Relaxed structures: In0.0625Al0.9375As/Zn0.5Mg0.5S0.875Se0.125 on GaAs(110)

Each layer is strained to the substrate's lattice, and an alloy is one quasirandom cell.

Bulk Zn0.5Mg0.5S0.875Se0.125, strained in its (110) plane (8 Mg, 14 S, 2 Se and 8 Zn atoms), relaxed in r2SCAN+rVV10:
32
Lattice="7.9917 0 0 0 11.302 0 0 0 7.7174" pbc="T T T"
Zn 7.961 0.087 0.948
S 5.999 4.349 0.916
Zn 0.024 5.608 0.947
Zn 3.968 5.609 0.938
Se 1.931 9.897 0.917
Mg 4.05 0.031 0.992
S 1.985 4.271 0.975
S 6.076 9.953 0.984
S 0.043 1.461 2.851
S 3.925 1.527 2.904
Zn 1.96 2.846 2.871
Mg 5.996 2.857 2.868
S 7.989 6.922 2.899
S 4.022 6.975 2.851
Mg 1.991 8.331 2.923
Mg 6.03 8.403 2.89
Mg 0.014 0.013 4.844
S 1.923 4.202 4.813
Zn 0.025 5.59 4.836
S 5.998 9.889 4.826
Mg 3.963 11.265 4.781
S 6.078 4.274 4.862
Mg 3.991 5.565 4.853
S 1.977 9.814 4.863
Se 4.005 1.599 6.731
S 0.055 6.985 6.743
Zn 1.972 8.367 6.719
S 7.978 1.525 6.802
Zn 1.91 2.901 6.778
Zn 6.079 2.937 6.77
S 3.94 7.055 6.799
Mg 6.018 8.424 6.784

A superlattice of the two layers (30 Al, 32 As, 2 In, 16 Mg, 28 S, 4 Se and 16 Zn atoms), relaxed in r2SCAN:
128
Lattice="7.9917 0 0 0 11.302 0 0 0 31.6017" pbc="T T T"
As 1.99 4.312 1.024
As 6.002 4.345 1.028
Al 0.016 5.728 1.038
Al 3.981 5.712 1.038
As 2.093 9.866 1.011
As 5.886 9.877 1.019
Al 3.996 0.06 1.099
In 7.983 0.054 1.077
As 3.995 7.154 3.034
As 7.987 7.186 3.022
As 3.99 1.531 3.058
As 7.987 1.621 3.132
Al 2.013 2.981 3.071
Al 5.971 2.988 3.062
Al 2.008 8.581 3.071
Al 5.977 8.595 3.07
Al 7.988 5.781 5.046
Al 3.996 0.126 5.072
Al 7.987 0.124 5.064
As 2.005 4.38 5.077
As 5.981 4.378 5.073
Al 3.994 5.779 5.053
As 1.997 10.007 5.072
As 5.991 10.002 5.085
As 7.99 1.615 6.989
As 3.994 1.536 7.081
Al 2.012 2.978 7.084
Al 5.977 2.977 7.077
As 3.994 7.156 7.069
As 7.99 7.177 7.069
Al 2.007 8.577 7.069
Al 5.98 8.577 7.083
Al 3.994 0.127 9.088
In 7.991 0.132 9.117
As 1.994 4.355 9.12
As 5.994 4.357 9.107
Al -0.001 5.779 9.091
Al 3.993 5.772 9.101
As 2.094 9.922 9.1
As 5.894 9.921 9.117
As 3.994 1.529 11.096
Al 5.973 2.973 11.138
As 0.001 7.19 11.1
As 3.992 7.151 11.133
Al 2.013 8.584 11.135
As 0 1.617 11.243
Al 2.017 2.979 11.161
Al 5.975 8.578 11.152
Al 3.997 0.149 13.124
As 5.992 4.383 13.138
Al 7.99 5.787 13.109
As 1.999 10.012 13.137
Al 7.989 0.136 13.178
As 1.999 4.379 13.18
Al 3.998 5.786 13.156
As 5.991 10.007 13.159
As 4.003 1.558 15.103
Al 5.99 2.943 15.11
Al 1.987 8.511 15.079
Al 6.013 8.553 15.141
As 7.979 1.531 15.177
Al 1.997 2.918 15.154
As 7.987 7.116 15.152
As 4.006 7.152 15.174
S 5.99 4.232 17.036
Zn 0.015 5.579 17.033
Zn 3.98 5.596 17.031
Zn 7.948 0.044 17.064
S 1.999 4.18 17.112
Se 1.936 9.832 17.115
S 6.065 9.832 17.076
Mg 4.054 11.284 17.093
S 0.045 1.334 19.036
Zn 1.968 2.711 19.013
Mg 6.019 2.739 19.017
S 4.015 6.846 19.031
Mg 6.022 8.252 18.991
S 3.947 1.407 19.058
S 7.982 6.788 19.064
Mg 1.982 8.185 19.087
S 6.002 9.755 20.918
Mg 3.971 11.137 20.937
S 1.921 4.073 20.954
S 6.069 4.149 21.009
Mg 3.978 5.434 21.021
Zn 0.02 5.465 21
S 1.985 9.684 21.012
Mg 0.019 11.173 21.006
S 7.98 1.392 22.948
Se 4.007 1.457 22.899
Zn 1.914 2.771 22.92
Zn 6.078 2.806 22.92
S 0.052 6.865 22.906
Zn 1.976 8.245 22.88
Mg 6.014 8.307 22.895
S 3.946 6.93 22.958
S 1.991 4.143 24.839
S 6.002 4.217 24.792
Zn 0.025 5.485 24.833
Zn 3.972 5.491 24.823
Se 1.933 9.766 24.807
S 6.066 9.832 24.816
Zn 7.96 11.261 24.815
Mg 4.042 11.219 24.904
S 0.05 1.334 26.711
Zn 1.971 2.717 26.738
S 4.018 6.863 26.737
Mg 6.027 8.286 26.715
S 3.945 1.4 26.836
Mg 6.018 2.741 26.756
S 7.98 6.8 26.793
Mg 1.979 8.208 26.82
S 1.931 4.086 28.663
S 6.06 4.159 28.746
Mg 3.976 5.435 28.719
Zn 0.023 5.456 28.728
S 6.009 9.765 28.652
Mg 3.973 11.129 28.714
Mg 0.026 11.182 28.688
S 1.986 9.693 28.756
S 7.989 1.478 30.562
S 0.078 6.926 30.637
Mg 5.999 8.315 30.606
Se 3.998 1.446 30.703
Zn 1.913 2.864 30.687
Zn 6.079 2.875 30.717
S 3.935 6.941 30.675
Zn 2.008 8.381 30.716
